Crystal record: NaSc3HgSbAs3 (R3m)

NaSc3HgSbAs3 was built from NaY3HgP4 (P-43m; itself a randomly generated crystal) by replacing Y by Sc, then replacing P by Sb, then replacing 75% of the Sb by As in an ordered pattern.

How was it computed?
Our DFT code relaxed the cell in PBE, with our DFT code's soft PAW datasets, plane waves to 420 eV, Gaussian smearing of 0.02 eV. A copy was also relaxed with the machine-learned potential PET-OMat-S.

Computing times, on virtual CPUs of a shared Intel Xeon (Granite Rapids) server
Method | k-points | One run
PBE (our DFT code) | 4×4×4 | 58 s on 1 CPU
revTPSS (VASP) | 4×4×4 | not given
PET-OMat-S | n/a | under 1 s on 1 CPU
One run is the wall time to compute the 9-atom cell from scratch, at fixed geometry with those k-points, plus any analysis of its bands, orbitals and charges, which differs between methods.

Spin-orbit coupling is left out of the properties listed below, though the crystal holds Hg.

Where are the atoms?
{"space_group": "R3m (No. 160, hexagonal axes)", "abc_angstrom": [8.977, 8.977, 11.214], "angles": [90, 90, 120], "sites": [["Na", "3a", 0, 0, 0.506], ["As", "9b", 0.1703, 0.3406, 0.0822], ["Sb", "3a", 0, 0, 0.7588], ["Sc", "9b", 0.1596, 0.3193, 0.3245], ["Hg", "3a", 0, 0, 0.0149]]}

Hg has 3 As at 2.75 and 1 Sb at 2.87 Å.

What does the calculation predict?
Property | PBE | PET-OMat-S
Band gap (eV) | 0.24 | n/a
Formation energy (eV/atom) | −0.471 | −0.464
Volume per atom (Å³) | 28.99 | 29.08
Bulk modulus (GPa) | 43 | 43
Shear modulus (GPa) | 13 | 12

What is known of its stability?
At 0 K, PBE finds no imaginary vibration at the zone centre.